Relaxed point defects in In2SeTe (Pm)

Each is one defect in a periodic cell, named by the atoms that it adds and removes. Nearby atoms may have rearranged, and its site needn't be the most stable one. Unless it was free, the lattice is the bulk crystal's, which may come from another functional.

One Se vacancy (In32Se15Te16), relaxed in r2SCAN:
63
Lattice="-4.7014 8.4014 -8.9488 -4.7014 -8.4014 -8.9488 -23.8825 0 -17.6884" pbc="T T T"
Se -30.9 0 -33.066
Se -26.251 0 -29.304
In -28.641 -4.157 -28.073
In -25.003 -2.043 -28.103
In -28.614 0 -28.062
In -25.003 2.043 -28.103
In -28.641 4.157 -28.073
In -21.276 0 -25.388
In -25.054 -6.295 -25.316
In -25.022 -2.086 -25.301
In -25.022 2.086 -25.301
In -25.054 6.295 -25.316
Se -26.189 -4.189 -24.111
Se -26.18 0 -24.08
Se -26.189 4.189 -24.111
Se -18.971 0 -23.979
Te -22.548 -2.083 -23.905
Te -22.548 2.083 -23.905
Te -17.954 -2.12 -20.618
Te -17.954 2.12 -20.618
Te -25.193 -2.119 -20.528
Te -25.193 2.119 -20.528
Se -14.312 0 -20.406
Se -21.545 -4.267 -20.328
Se -21.554 0 -20.35
Se -21.545 4.267 -20.328
In -16.676 -4.198 -19.178
In -20.408 -2.124 -19.169
In -13.136 -2.121 -19.235
In -16.691 0 -19.207
In -20.408 2.124 -19.169
In -13.136 2.121 -19.235
In -16.676 4.198 -19.178
In -23.915 0 -19.136
In -9.397 0 -16.557
In -16.65 -4.192 -16.391
In -13.109 -2.103 -16.434
In -16.655 0 -16.41
In -13.109 2.103 -16.434
In -16.65 4.192 -16.391
In -13.167 -6.363 -16.336
In -13.167 6.363 -16.336
Se -14.259 -4.19 -15.213
Se -14.261 0 -15.24
Se -14.259 4.19 -15.213
Te -10.604 -2.097 -15.076
Te -10.604 2.097 -15.076
Te -17.888 -2.093 -14.944
Te -17.888 2.093 -14.944
Te -6.171 -2.047 -11.71
Te -6.171 2.047 -11.71
Te -13.07 -1.984 -11.58
Te -13.07 1.984 -11.58
Se -9.606 -4.14 -11.427
Se -9.606 4.14 -11.427
In -11.354 0 -10.272
In -8.643 -1.931 -10.222
In -8.643 1.931 -10.222
In -4.691 -4.195 -7.591
In -4.668 0 -7.585
In -4.691 4.195 -7.591
Te -5.912 -2.095 -6.13
Te -5.912 2.095 -6.13
